Relaxed structures from a DFT study of EtSH adsorbed on Mo(110), with half a layer of O in threefold hollows (2×1)

They can include metastable forms and reference structures, such as a clean host or a free molecule. Learned potentials proposed many of the starting structures, and made any amorphous part.

A slab (C2H6Mo64O8S), relaxed in r2SCAN+rVV10 with the first 32 atoms held:
81
Lattice="10.8912 0 0 -3.6304 10.2683 0 0 0 29" pbc="T T F"
Mo 0.908 1.284 5
Mo 3.63 1.284 5
Mo 6.353 1.284 5
Mo 9.076 1.284 5
Mo 0 3.851 5
Mo 2.723 3.851 5
Mo 5.446 3.851 5
Mo 8.168 3.851 5
Mo -0.908 6.418 5
Mo 1.815 6.418 5
Mo 4.538 6.418 5
Mo 7.261 6.418 5
Mo -1.815 8.985 5
Mo 0.908 8.985 5
Mo 3.63 8.985 5
Mo 6.353 8.985 5
Mo 0 0 7.223
Mo 2.723 0 7.223
Mo 5.446 0 7.223
Mo 8.168 0 7.223
Mo -0.908 2.567 7.223
Mo 1.815 2.567 7.223
Mo 4.538 2.567 7.223
Mo 7.261 2.567 7.223
Mo -1.815 5.134 7.223
Mo 0.908 5.134 7.223
Mo 3.63 5.134 7.223
Mo 6.353 5.134 7.223
Mo -2.723 7.701 7.223
Mo 0 7.701 7.223
Mo 2.723 7.701 7.223
Mo 5.446 7.701 7.223
Mo 3.605 1.29 9.422
Mo 9.06 1.3 9.433
Mo 2.703 3.858 9.415
Mo 1.801 6.433 9.422
Mo 0.892 9.012 9.422
Mo 6.332 9.001 9.422
Mo 0.899 1.29 9.486
Mo 6.353 1.294 9.48
Mo -0.017 3.87 9.495
Mo 5.429 3.85 9.467
Mo 8.143 3.877 9.459
Mo -0.898 6.433 9.482
Mo 4.54 6.418 9.481
Mo 7.251 6.415 9.462
Mo -1.823 8.993 9.475
Mo 3.624 8.995 9.48
Mo 5.338 0.076 11.63
Mo 10.787 0.073 11.64
Mo 9.885 2.649 11.641
Mo 4.423 2.655 11.601
Mo 3.527 5.214 11.616
Mo 2.624 7.793 11.617
Mo 8.062 7.817 11.6
Mo 1.833 2.528 11.692
Mo 7.256 2.529 11.692
Mo 0.947 5.103 11.687
Mo 9.012 5.18 11.734
Mo 0.023 7.667 11.677
Mo 5.454 7.681 11.691
Mo -0.888 10.235 11.695
Mo 4.559 10.246 11.693
Mo 6.373 5.14 11.79
O 1.302 0.903 12.821
O 6.751 0.902 12.814
O 5.798 3.398 12.835
O 0.425 3.474 12.824
O 4.867 6.07 12.831
O -1.388 8.603 12.819
O 4.035 8.627 12.816
O -0.373 6.078 12.854
S 7.759 5.284 13.833
H 8.223 7.475 14.544
H 7.53 4.22 14.647
H 5.746 7.214 14.965
C 7.822 6.615 15.083
C 6.469 6.881 15.71
H 8.577 6.293 15.803
H 6.07 5.989 16.194
H 6.575 7.661 16.466

A slab (C2H6Mo64O8S), relaxed in r2SCAN+rVV10 with the first 32 atoms held:
81
Lattice="10.8912 0 0 -3.6304 10.2683 0 0 0 29" pbc="T T F"
Mo 0.908 1.284 5
Mo 3.63 1.284 5
Mo 6.353 1.284 5
Mo 9.076 1.284 5
Mo 0 3.851 5
Mo 2.723 3.851 5
Mo 5.446 3.851 5
Mo 8.168 3.851 5
Mo -0.908 6.418 5
Mo 1.815 6.418 5
Mo 4.538 6.418 5
Mo 7.261 6.418 5
Mo -1.815 8.985 5
Mo 0.908 8.985 5
Mo 3.63 8.985 5
Mo 6.353 8.985 5
Mo 0 0 7.223
Mo 2.723 0 7.223
Mo 5.446 0 7.223
Mo 8.168 0 7.223
Mo -0.908 2.567 7.223
Mo 1.815 2.567 7.223
Mo 4.538 2.567 7.223
Mo 7.261 2.567 7.223
Mo -1.815 5.134 7.223
Mo 0.908 5.134 7.223
Mo 3.63 5.134 7.223
Mo 6.353 5.134 7.223
Mo -2.723 7.701 7.223
Mo 0 7.701 7.223
Mo 2.723 7.701 7.223
Mo 5.446 7.701 7.223
Mo 3.609 1.3 9.423
Mo 9.06 1.309 9.423
Mo 2.705 3.863 9.429
Mo 8.146 3.866 9.427
Mo 1.804 6.434 9.441
Mo 7.241 6.433 9.43
Mo 0.904 8.988 9.442
Mo 6.336 9.001 9.425
Mo 0.901 1.291 9.483
Mo 6.346 1.294 9.477
Mo -0.003 3.859 9.479
Mo 5.435 3.859 9.487
Mo -0.914 6.423 9.482
Mo 4.519 6.439 9.495
Mo -1.817 8.991 9.481
Mo 3.635 8.999 9.481
Mo 5.337 0.095 11.599
Mo 10.788 0.077 11.624
Mo 4.425 2.643 11.636
Mo 9.868 2.647 11.628
Mo 3.514 5.214 11.634
Mo 8.95 5.205 11.625
Mo 8.043 7.79 11.629
Mo 1.833 2.533 11.697
Mo 7.274 2.539 11.696
Mo 0.906 5.089 11.684
Mo 6.361 5.102 11.699
Mo -0.007 7.672 11.678
Mo 5.456 7.674 11.694
Mo -0.894 10.237 11.69
Mo 4.554 10.234 11.678
Mo 2.592 7.736 11.752
O 1.306 0.908 12.815
O 6.759 0.908 12.807
O 0.393 3.467 12.812
O 5.832 3.474 12.819
O -0.529 6.017 12.815
O 4.937 6.043 12.824
O -1.404 8.608 12.823
O 4.128 8.657 12.859
S 1.85 7.606 14.214
H 0.58 7.158 14.328
H 0.859 9.788 14.368
H 2.563 9.75 14.844
C 1.601 9.253 14.972
C 1.179 9.14 16.422
H 0.219 8.63 16.517
H 1.07 10.142 16.842
H 1.92 8.6 17.01

A slab (C2H6Mo64O8S), relaxed in r2SCAN+rVV10 with the first 32 atoms held:
81
Lattice="10.8912 0 0 -3.6304 10.2683 0 0 0 29" pbc="T T F"
Mo 0.908 1.284 5
Mo 3.63 1.284 5
Mo 6.353 1.284 5
Mo 9.076 1.284 5
Mo 0 3.851 5
Mo 2.723 3.851 5
Mo 5.446 3.851 5
Mo 8.168 3.851 5
Mo -0.908 6.418 5
Mo 1.815 6.418 5
Mo 4.538 6.418 5
Mo 7.261 6.418 5
Mo -1.815 8.985 5
Mo 0.908 8.985 5
Mo 3.63 8.985 5
Mo 6.353 8.985 5
Mo 0 0 7.223
Mo 2.723 0 7.223
Mo 5.446 0 7.223
Mo 8.168 0 7.223
Mo -0.908 2.567 7.223
Mo 1.815 2.567 7.223
Mo 4.538 2.567 7.223
Mo 7.261 2.567 7.223
Mo -1.815 5.134 7.223
Mo 0.908 5.134 7.223
Mo 3.63 5.134 7.223
Mo 6.353 5.134 7.223
Mo -2.723 7.701 7.223
Mo 0 7.701 7.223
Mo 2.723 7.701 7.223
Mo 5.446 7.701 7.223
Mo 3.614 1.301 9.433
Mo 9.051 1.289 9.422
Mo 8.15 3.858 9.415
Mo 7.247 6.433 9.421
Mo 0.886 9.002 9.423
Mo 6.338 9.012 9.424
Mo 0.906 1.294 9.479
Mo 6.344 1.289 9.486
Mo -0.015 3.851 9.47
Mo 2.698 3.877 9.455
Mo 5.429 3.869 9.493
Mo -0.904 6.419 9.482
Mo 1.805 6.416 9.462
Mo 4.548 6.435 9.479
Mo -1.822 8.995 9.48
Mo 3.622 8.993 9.478
Mo 5.338 0.077 11.639
Mo 10.782 0.079 11.633
Mo 9.865 2.649 11.603
Mo 4.435 2.654 11.64
Mo 8.968 5.215 11.616
Mo 2.618 7.815 11.604
Mo 8.07 7.791 11.616
Mo 1.81 2.533 11.689
Mo 7.277 2.527 11.691
Mo 6.392 5.102 11.684
Mo 3.565 5.187 11.734
Mo 0.006 7.684 11.694
Mo 5.468 7.666 11.677
Mo -0.889 10.249 11.694
Mo 4.556 10.233 11.699
Mo 0.92 5.139 11.778
O 1.306 0.909 12.817
O 6.746 0.903 12.821
O 0.348 3.409 12.829
O 5.873 3.472 12.827
O -0.577 6.072 12.826
O -1.417 8.631 12.813
O 4.049 8.597 12.819
O 5.082 6.076 12.856
S 2.342 5.337 13.833
H 2.512 6.471 14.553
H 2.159 3.168 14.704
H 4.601 3.77 14.955
C 2.476 4.099 15.179
C 3.883 4.033 15.733
H 1.725 4.378 15.92
H 4.186 4.986 16.169
H 3.926 3.273 16.516

A slab (C2H6Mo64O8S), relaxed in r2SCAN+rVV10 with the first 32 atoms held:
81
Lattice="10.8912 0 0 -3.6304 10.2683 0 0 0 29" pbc="T T F"
Mo 0.908 1.284 5
Mo 3.63 1.284 5
Mo 6.353 1.284 5
Mo 9.076 1.284 5
Mo 0 3.851 5
Mo 2.723 3.851 5
Mo 5.446 3.851 5
Mo 8.168 3.851 5
Mo -0.908 6.418 5
Mo 1.815 6.418 5
Mo 4.538 6.418 5
Mo 7.261 6.418 5
Mo -1.815 8.985 5
Mo 0.908 8.985 5
Mo 3.63 8.985 5
Mo 6.353 8.985 5
Mo 0 0 7.223
Mo 2.723 0 7.223
Mo 5.446 0 7.223
Mo 8.168 0 7.223
Mo -0.908 2.567 7.223
Mo 1.815 2.567 7.223
Mo 4.538 2.567 7.223
Mo 7.261 2.567 7.223
Mo -1.815 5.134 7.223
Mo 0.908 5.134 7.223
Mo 3.63 5.134 7.223
Mo 6.353 5.134 7.223
Mo -2.723 7.701 7.223
Mo 0 7.701 7.223
Mo 2.723 7.701 7.223
Mo 5.446 7.701 7.223
Mo 3.608 1.299 9.43
Mo 9.057 1.296 9.428
Mo 2.703 3.864 9.429
Mo 8.158 3.869 9.441
Mo 1.798 6.433 9.424
Mo 7.257 6.422 9.442
Mo 0.892 9.011 9.423
Mo 6.332 9.001 9.423
Mo 0.897 1.292 9.487
Mo 6.35 1.293 9.481
Mo -0.02 3.872 9.495
Mo 5.44 3.857 9.483
Mo -0.903 6.431 9.479
Mo 4.534 6.424 9.479
Mo -1.822 8.995 9.478
Mo 3.623 8.992 9.483
Mo 5.33 0.078 11.629
Mo 10.778 0.078 11.633
Mo 4.413 2.637 11.629
Mo 9.868 2.642 11.63
Mo 3.502 5.218 11.627
Mo 2.619 7.78 11.624
Mo 8.06 7.791 11.602
Mo 1.825 2.532 11.701
Mo 7.261 2.523 11.685
Mo 0.92 5.104 11.691
Mo 6.344 5.103 11.677
Mo 0.018 7.668 11.676
Mo 5.458 7.669 11.685
Mo -0.895 10.236 11.699
Mo 4.556 10.234 11.697
Mo 8.941 5.176 11.755
O 1.293 0.903 12.821
O 6.747 0.902 12.813
O 0.397 3.474 12.821
O 5.828 3.458 12.817
O 4.942 6.039 12.816
O -1.411 8.601 12.813
O 4.03 8.61 12.814
O -0.4 6.091 12.857
S 8.316 4.914 14.243
H 7.012 7.69 14.182
H 7.008 4.639 14.433
H -1.573 6.947 14.847
C 8.434 6.447 15.246
C 7.206 7.326 15.198
H 6.311 6.804 15.538
H 7.362 8.204 15.829
H 8.652 6.109 16.259

A slab (C2H6Mo64O8S), relaxed in r2SCAN+rVV10 with the first 32 atoms held:
81
Lattice="10.8912 0 0 -3.6304 10.2683 0 0 0 29" pbc="T T F"
Mo 0.908 1.284 5
Mo 3.63 1.284 5
Mo 6.353 1.284 5
Mo 9.076 1.284 5
Mo 0 3.851 5
Mo 2.723 3.851 5
Mo 5.446 3.851 5
Mo 8.168 3.851 5
Mo -0.908 6.418 5
Mo 1.815 6.418 5
Mo 4.538 6.418 5
Mo 7.261 6.418 5
Mo -1.815 8.985 5
Mo 0.908 8.985 5
Mo 3.63 8.985 5
Mo 6.353 8.985 5
Mo 0 0 7.223
Mo 2.723 0 7.223
Mo 5.446 0 7.223
Mo 8.168 0 7.223
Mo -0.908 2.567 7.223
Mo 1.815 2.567 7.223
Mo 4.538 2.567 7.223
Mo 7.261 2.567 7.223
Mo -1.815 5.134 7.223
Mo 0.908 5.134 7.223
Mo 3.63 5.134 7.223
Mo 6.353 5.134 7.223
Mo -2.723 7.701 7.223
Mo 0 7.701 7.223
Mo 2.723 7.701 7.223
Mo 5.446 7.701 7.223
Mo 9.06 1.294 9.403
Mo 8.152 3.864 9.412
Mo 1.806 6.433 9.437
Mo 7.241 6.438 9.42
Mo 0.888 9.006 9.429
Mo 6.332 9.004 9.417
Mo 0.894 1.28 9.464
Mo 3.607 1.298 9.454
Mo 6.34 1.293 9.486
Mo 0.004 3.853 9.473
Mo 2.721 3.859 9.473
Mo 5.426 3.873 9.507
Mo -0.92 6.431 9.472
Mo 4.536 6.436 9.476
Mo -1.823 8.992 9.48
Mo 3.627 8.997 9.476
Mo 10.777 0.093 11.61
Mo 9.874 2.647 11.596
Mo 8.944 5.227 11.611
Mo 2.596 7.788 11.637
Mo 8.054 7.784 11.628
Mo 5.343 0.088 11.651
Mo 7.305 2.526 11.67
Mo 1.802 2.555 11.75
Mo 4.496 2.603 11.722
Mo 0.836 5.123 11.66
Mo 6.365 5.103 11.677
Mo -0.003 7.696 11.688
Mo 5.453 7.658 11.675
Mo 4.553 10.221 11.684
Mo -0.908 10.253 11.702
Mo 3.485 5.21 11.752
O 1.273 0.867 12.834
O 6.768 0.901 12.817
O 0.306 3.495 12.808
O -0.543 6.077 12.807
H 2.335 6.205 12.8
O -1.439 8.622 12.81
O 4.042 8.613 12.812
O 6.013 3.475 12.851
O 5.067 6.079 12.861
S 3.243 3.53 13.527
H 5.081 3.386 15.021
C 4.016 3.522 15.206
H 4.09 5.67 15.364
H 3.607 2.642 15.704
C 3.696 4.818 15.919
H 2.622 4.949 16.047
H 4.16 4.806 16.909

A slab (C2H6Mo64O8S), relaxed in rev-vdW-DF2 with the first 32 atoms held:
81
Lattice="10.9054 0 0 -3.6351 10.2817 0 0 0 29.0377" pbc="T T F"
Mo 0.909 1.286 5.007
Mo 3.635 1.286 5.007
Mo 6.361 1.286 5.007
Mo 9.088 1.286 5.007
Mo 0 3.856 5.007
Mo 2.727 3.856 5.007
Mo 5.453 3.856 5.007
Mo 8.179 3.856 5.007
Mo -0.909 6.426 5.007
Mo 1.817 6.426 5.007
Mo 4.544 6.426 5.007
Mo 7.27 6.426 5.007
Mo -1.817 8.997 5.007
Mo 0.909 8.997 5.007
Mo 3.635 8.997 5.007
Mo 6.361 8.997 5.007
Mo 0 0 7.232
Mo 2.727 0 7.232
Mo 5.453 0 7.232
Mo 8.179 0 7.232
Mo -0.909 2.57 7.232
Mo 1.817 2.57 7.232
Mo 4.544 2.57 7.232
Mo 7.27 2.57 7.232
Mo -1.817 5.141 7.232
Mo 0.909 5.141 7.232
Mo 3.635 5.141 7.232
Mo 6.361 5.141 7.232
Mo -2.727 7.711 7.232
Mo 0 7.711 7.232
Mo 2.727 7.711 7.232
Mo 5.453 7.711 7.232
Mo 3.609 1.293 9.432
Mo 9.07 1.303 9.444
Mo 2.705 3.863 9.426
Mo 1.802 6.442 9.433
Mo 0.892 9.025 9.433
Mo 6.339 9.014 9.433
Mo 0.898 1.292 9.498
Mo 6.361 1.296 9.492
Mo -0.019 3.875 9.508
Mo 5.437 3.857 9.48
Mo 8.152 3.883 9.469
Mo -0.901 6.442 9.492
Mo 4.546 6.426 9.493
Mo 7.259 6.424 9.473
Mo -1.826 9.006 9.486
Mo 3.628 9.006 9.492
Mo 5.34 0.084 11.646
Mo 4.425 2.662 11.617
Mo 3.526 5.227 11.631
Mo 2.624 7.811 11.631
Mo 8.072 7.831 11.615
Mo 10.795 0.081 11.656
Mo 1.828 2.537 11.702
Mo 7.257 2.54 11.702
Mo 9.895 2.657 11.657
Mo 0.941 5.115 11.697
Mo 9.023 5.198 11.743
Mo 0.015 7.683 11.687
Mo 5.454 7.696 11.702
Mo -0.899 10.254 11.703
Mo 4.556 10.266 11.703
Mo 6.37 5.151 11.804
O 1.308 0.907 12.845
O 6.764 0.908 12.839
O 0.428 3.481 12.847
O -1.387 8.618 12.844
O 4.045 8.641 12.84
O 5.804 3.409 12.86
O -0.37 6.089 12.877
O 4.872 6.081 12.858
S 7.767 5.295 13.846
H 8.184 7.507 14.573
H 7.54 4.216 14.664
C 7.822 6.622 15.118
H 5.714 7.154 15.058
H 8.613 6.313 15.818
C 6.475 6.838 15.784
H 6.118 5.925 16.28
H 6.576 7.623 16.549

A slab (C2H6Mo64O8S), relaxed in vdW-DF2 with the first 32 atoms held:
81
Lattice="11.1831 0 0 -3.7277 10.5435 0 0 0 29.7772" pbc="T T F"
Mo 0.932 1.318 5.134
Mo 3.727 1.318 5.134
Mo 6.523 1.318 5.134
Mo 9.319 1.318 5.134
Mo 0 3.954 5.134
Mo 2.796 3.954 5.134
Mo 5.592 3.954 5.134
Mo 8.387 3.954 5.134
Mo -0.932 6.59 5.134
Mo 1.864 6.59 5.134
Mo 4.66 6.59 5.134
Mo 7.456 6.59 5.134
Mo -1.864 9.226 5.134
Mo 0.932 9.226 5.134
Mo 3.727 9.226 5.134
Mo 6.523 9.226 5.134
Mo 0 0 7.417
Mo 2.796 0 7.417
Mo 5.592 0 7.417
Mo 8.387 0 7.417
Mo -0.932 2.636 7.417
Mo 1.864 2.636 7.417
Mo 4.66 2.636 7.417
Mo 7.456 2.636 7.417
Mo -1.864 5.272 7.417
Mo 0.932 5.272 7.417
Mo 3.727 5.272 7.417
Mo 6.523 5.272 7.417
Mo -2.796 7.907 7.417
Mo 0 7.907 7.417
Mo 2.796 7.907 7.417
Mo 5.592 7.907 7.417
Mo 0.924 1.326 9.744
Mo 3.704 1.337 9.683
Mo 6.524 1.328 9.736
Mo 9.299 1.331 9.681
Mo -0.017 3.976 9.748
Mo 2.774 3.969 9.681
Mo 5.588 3.961 9.738
Mo 8.375 3.978 9.695
Mo -0.928 6.601 9.741
Mo 1.846 6.608 9.676
Mo 4.656 6.597 9.733
Mo 7.454 6.596 9.693
Mo -1.868 9.238 9.734
Mo 3.723 9.233 9.738
Mo 6.501 9.244 9.676
Mo 0.913 9.255 9.673
Mo 5.453 0.083 11.942
Mo 11.05 0.079 11.95
Mo 4.513 2.715 11.947
Mo 10.11 2.717 11.938
Mo 3.577 5.357 11.942
Mo 2.671 7.997 11.934
Mo 8.257 7.999 11.918
Mo 1.884 2.592 12.014
Mo 7.464 2.582 11.997
Mo 0.956 5.235 12.001
Mo 6.519 5.225 11.982
Mo 0.031 7.871 11.988
Mo 5.618 7.866 11.999
Mo -0.907 10.503 12.015
Mo 4.689 10.501 12.012
Mo 9.147 5.308 12.086
O 1.327 0.918 13.142
O 6.926 0.915 13.135
O 5.993 3.549 13.141
O 0.41 3.558 13.138
O 5.075 6.191 13.133
O -1.453 8.822 13.134
O 4.141 8.829 13.135
O -0.412 6.254 13.169
S 8.704 4.914 14.783
H 7.247 7.663 14.79
H 7.396 4.64 14.995
H -1.542 7.04 15.326
C 8.809 6.505 15.781
C 7.524 7.334 15.794
H 6.684 6.775 16.211
H 7.681 8.227 16.404
H -2.088 6.191 16.784

A slab (C2H6Mo64O8S), relaxed in rev-vdW-DF2 with the first 32 atoms held:
81
Lattice="10.9054 0 0 -3.6351 10.2817 0 0 0 29.0377" pbc="T T F"
Mo 0.909 1.286 5.007
Mo 3.635 1.286 5.007
Mo 6.361 1.286 5.007
Mo 9.088 1.286 5.007
Mo 0 3.856 5.007
Mo 2.727 3.856 5.007
Mo 5.453 3.856 5.007
Mo 8.179 3.856 5.007
Mo -0.909 6.426 5.007
Mo 1.817 6.426 5.007
Mo 4.544 6.426 5.007
Mo 7.27 6.426 5.007
Mo -1.817 8.997 5.007
Mo 0.909 8.997 5.007
Mo 3.635 8.997 5.007
Mo 6.361 8.997 5.007
Mo 0 0 7.232
Mo 2.727 0 7.232
Mo 5.453 0 7.232
Mo 8.179 0 7.232
Mo -0.909 2.57 7.232
Mo 1.817 2.57 7.232
Mo 4.544 2.57 7.232
Mo 7.27 2.57 7.232
Mo -1.817 5.141 7.232
Mo 0.909 5.141 7.232
Mo 3.635 5.141 7.232
Mo 6.361 5.141 7.232
Mo -2.727 7.711 7.232
Mo 0 7.711 7.232
Mo 2.727 7.711 7.232
Mo 5.453 7.711 7.232
Mo 9.07 1.296 9.415
Mo 8.161 3.87 9.423
Mo 1.808 6.441 9.449
Mo 7.249 6.448 9.432
Mo 0.887 9.02 9.441
Mo 6.338 9.017 9.427
Mo 0.895 1.283 9.475
Mo 3.609 1.3 9.464
Mo 6.346 1.295 9.499
Mo 0.003 3.856 9.483
Mo 2.723 3.865 9.485
Mo 5.432 3.879 9.516
Mo -0.922 6.439 9.484
Mo 4.54 6.443 9.488
Mo -1.827 9.004 9.493
Mo 3.63 9.008 9.488
Mo 10.788 0.099 11.626
Mo 9.884 2.662 11.611
Mo 8.952 5.242 11.627
Mo 8.059 7.804 11.643
Mo 5.346 0.095 11.669
Mo 7.308 2.536 11.681
Mo 4.501 2.609 11.729
Mo 0.83 5.136 11.674
Mo 6.363 5.115 11.687
Mo -0.011 7.713 11.7
Mo 5.451 7.675 11.685
Mo 2.595 7.808 11.651
Mo 4.551 10.24 11.693
Mo -0.917 10.273 11.714
Mo 1.795 2.565 11.764
Mo 3.493 5.217 11.768
O 6.785 0.906 12.842
O 0.309 3.504 12.837
O -0.544 6.088 12.832
H 2.318 6.203 12.81
O -1.438 8.637 12.835
O 4.051 8.629 12.836
O 1.275 0.874 12.859
O 6.02 3.483 12.874
O 5.07 6.092 12.884
S 3.242 3.527 13.543
H 5.083 3.232 15.042
C 4.021 3.438 15.232
H 4.244 5.585 15.428
H 3.547 2.572 15.716
C 3.789 4.744 15.97
H 2.717 4.949 16.102
H 4.252 4.682 16.967

A slab (C2H6Mo64O8S), relaxed in vdW-DF2 with the first 32 atoms held:
81
Lattice="11.1831 0 0 -3.7277 10.5435 0 0 0 29.7772" pbc="T T F"
Mo 0.932 1.318 5.134
Mo 3.727 1.318 5.134
Mo 6.523 1.318 5.134
Mo 9.319 1.318 5.134
Mo 0 3.954 5.134
Mo 2.796 3.954 5.134
Mo 5.592 3.954 5.134
Mo 8.387 3.954 5.134
Mo -0.932 6.59 5.134
Mo 1.864 6.59 5.134
Mo 4.66 6.59 5.134
Mo 7.456 6.59 5.134
Mo -1.864 9.226 5.134
Mo 0.932 9.226 5.134
Mo 3.727 9.226 5.134
Mo 6.523 9.226 5.134
Mo 0 0 7.417
Mo 2.796 0 7.417
Mo 5.592 0 7.417
Mo 8.387 0 7.417
Mo -0.932 2.636 7.417
Mo 1.864 2.636 7.417
Mo 4.66 2.636 7.417
Mo 7.456 2.636 7.417
Mo -1.864 5.272 7.417
Mo 0.932 5.272 7.417
Mo 3.727 5.272 7.417
Mo 6.523 5.272 7.417
Mo -2.796 7.907 7.417
Mo 0 7.907 7.417
Mo 2.796 7.907 7.417
Mo 5.592 7.907 7.417
Mo 0.925 1.318 9.723
Mo 3.705 1.334 9.706
Mo 6.506 1.331 9.745
Mo 9.301 1.333 9.653
Mo 0.009 3.957 9.728
Mo 2.8 3.962 9.728
Mo 8.369 3.969 9.663
Mo -0.942 6.604 9.723
Mo 1.857 6.607 9.689
Mo 4.657 6.609 9.739
Mo 7.433 6.614 9.668
Mo -1.869 9.232 9.734
Mo 0.912 9.248 9.682
Mo 3.727 9.242 9.733
Mo 6.501 9.249 9.666
Mo 5.569 3.978 9.765
Mo 11.041 0.094 11.922
Mo 10.113 2.71 11.91
Mo 9.162 5.373 11.916
Mo 8.252 7.994 11.937
Mo 5.464 0.095 11.965
Mo 1.859 2.607 12.049
Mo 7.507 2.586 11.98
Mo 4.583 2.678 12.048
Mo 0.868 5.239 11.961
Mo 6.547 5.235 11.985
Mo 0.01 7.891 11.998
Mo 5.612 7.863 11.988
Mo 2.646 7.987 11.96
Mo -0.92 10.515 12.014
Mo 4.679 10.488 11.995
Mo 3.559 5.348 12.083
O 1.302 0.882 13.144
O 6.942 0.915 13.14
O 0.314 3.567 13.119
O -0.548 6.219 13.119
O -1.476 8.838 13.129
O 4.156 8.842 13.135
O 6.178 3.565 13.167
O 5.219 6.242 13.182
H 2.497 6.427 13.173
S 3.339 3.634 13.97
H 5.316 3.382 15.366
C 4.288 3.624 15.623
H 4.584 5.774 15.71
H 3.833 2.808 16.185
C 4.148 4.979 16.316
H 3.103 5.221 16.514
H 4.677 4.943 17.273
